Relaxed point defects in Ba3TiO5 (P4/ncc)

Each is one defect in a periodic cell, named by the atoms that it adds and removes. Nearby atoms may have rearranged, and its site needn't be the most stable one. Unless it was free, the lattice is the bulk crystal's, which may come from another functional.

Ti in place of one O atom (Ba24O39Ti9, charge -5, atomic moments summing to 0.9 μB), loosely relaxed in r2SCAN:
72
Lattice="7.3529 7.3529 0 -7.3529 7.3529 0 0 0 11.9108" pbc="T T T"
Ti -1.847 1.915 0.026
Ti 1.779 5.431 0.023
Ti -5.457 5.57 0.172
Ba -1.82 5.62 0.17
Ba 5.151 5.71 0.237
Ti 0.006 11.011 0.15
O 2.741 4.324 1.107
O -0.735 2.82 1.164
O 0.81 6.47 1.171
O -6.213 6.921 1.197
O 4.472 8.35 1.241
O -4.124 4.978 1.281
O -2.706 8.319 1.297
Ba 4.138 10.563 2.939
Ba -0.498 0.598 2.98
Ba 0.572 4.212 3.009
O -1.711 5.543 2.984
O 5.441 5.65 2.958
Ba -4.161 6.936 3.024
Ba 3.081 6.88 3.043
Ba -0.481 7.967 2.981
Ba -3.143 10.512 2.956
Ba 0.506 11.611 2.968
O 1.84 1.885 3.393
O 1.901 9.212 3.485
O -0.959 2.93 4.829
O -0.987 10.324 4.831
O 0.718 13.781 4.824
O 2.98 4.604 4.868
O -4.289 4.676 4.911
O 0.775 6.442 4.865
O -2.731 8.041 4.915
O 4.598 8.045 4.88
Ba -1.789 5.509 5.859
Ba 5.51 5.518 5.907
Ti 1.829 12.872 5.944
Ba 1.819 1.823 6.04
Ti 1.857 5.499 5.969
Ti -1.843 9.196 5.975
Ti 5.498 9.17 5.964
Ba 1.843 9.183 6.06
O -0.728 0.882 7.04
O 0.896 4.373 7.044
O -0.71 8.252 7.038
O 0.937 11.731 7.041
O 2.767 6.586 7.095
O -4.724 6.684 7.071
O -3.009 10.06 7.066
O 4.385 10.054 7.093
O -1.878 5.442 8.53
O 5.475 5.493 8.598
Ba -0.596 3.123 8.93
Ba 3.112 4.167 8.943
Ba 0.478 6.716 8.899
Ba -3.162 7.802 8.91
Ba 4.218 7.812 8.911
Ba -0.598 10.465 8.908
O 1.706 1.817 9.012
O 1.86 9.104 8.974
Ba 3.107 11.561 8.977
Ba 0.494 14.107 9.012
O 2.8 6.334 10.622
O -4.556 6.489 10.638
O -3.067 9.911 10.583
O 0.936 11.889 10.58
O 0.74 4.498 10.702
O -1.021 7.824 10.682
O 6.428 8.167 10.806
O -2.788 3.029 10.854
Ba 1.879 8.818 11.634
Ba -5.44 9.147 11.731
Ti -1.829 9.15 11.758
